Relaxed surfaces of LaGaSe2 (Pmc21)

Miller indices refer to the conventional cell with roughly a = 4.2 Å, b = 4.1 Å, c = 10.9 Å. A slab's termination, or an adsorbate's site, needn't be the most stable one. Unless it was free, the lattice is the bulk crystal's, which may come from another functional.

A (100) slab (6 Ga, 6 La and 12 Se atoms), relaxed in r2SCAN+rVV10:
24
Lattice="4.1223 0 0 0 10.8825 0 0 0 28.1754" pbc="T T F"
Se 3.134 10.116 7.574
Ga 3.116 7.727 7.834
La 1.077 10.874 9.568
Se 3.157 2.409 9.69
Se 1.009 7.631 9.854
La 3.067 5.406 10.007
Ga 0.586 2.25 11.77
Se 3.116 10.127 11.824
Se 1.011 4.672 12.048
Ga 3.47 7.707 12.055
La 1.063 0.015 13.952
Se 3.103 2.319 14.084
Se 1.02 7.761 14.091
La 3.059 5.456 14.223
Ga 0.653 2.266 16.12
Se 3.111 10.113 16.128
Se 1.007 4.686 16.351
Ga 3.537 7.691 16.406
La 1.056 10.847 18.168
Se 3.114 2.19 18.322
Se 0.965 7.85 18.485
La 3.046 5.432 18.607
Ga 1.006 2.286 20.341
Se 0.988 4.675 20.602

A (100) slab (10 Ga, 10 La and 20 Se atoms), relaxed in r2SCAN+rVV10 with the first 12 atoms held:
40
Lattice="4.1223 0 0 0 10.8825 0 0 0 36.5323" pbc="T T F"
Ga 0.608 2.258 16.177
Se 1.009 4.675 16.177
Ga 3.514 7.699 16.177
Se 3.113 10.117 16.177
La 1.06 0.003 18.266
Se 3.086 2.306 18.266
La 3.063 5.445 18.266
Se 1.036 7.747 18.266
Ga 0.608 2.258 20.355
Se 1.009 4.675 20.355
Ga 3.514 7.699 20.355
Se 3.113 10.117 20.355
Se 3.139 10.129 7.531
Ga 3.124 7.745 7.766
La 1.083 -0.001 9.54
Se 3.163 2.395 9.624
Se 1.012 7.629 9.785
La 3.07 5.388 9.898
Ga 0.556 2.217 11.749
Se 3.116 10.129 11.801
Se 1.014 4.649 11.93
Ga 3.476 7.713 11.943
La 1.067 0.021 13.974
Se 3.11 2.301 14.026
Se 1.021 7.755 14.01
La 3.061 5.429 14.06
Se 3.102 2.314 22.522
Se 1.013 7.742 22.506
La 1.061 10.87 22.472
La 3.055 5.462 22.558
Ga 0.646 2.272 24.589
Se 3.109 10.091 24.602
Se 1.007 4.687 24.731
Ga 3.567 7.658 24.784
La 1.052 10.829 26.635
Se 3.11 2.187 26.748
Se 0.959 7.836 26.909
La 3.04 5.44 26.993
Ga 0.998 2.304 28.767
Se 0.983 4.688 29.001
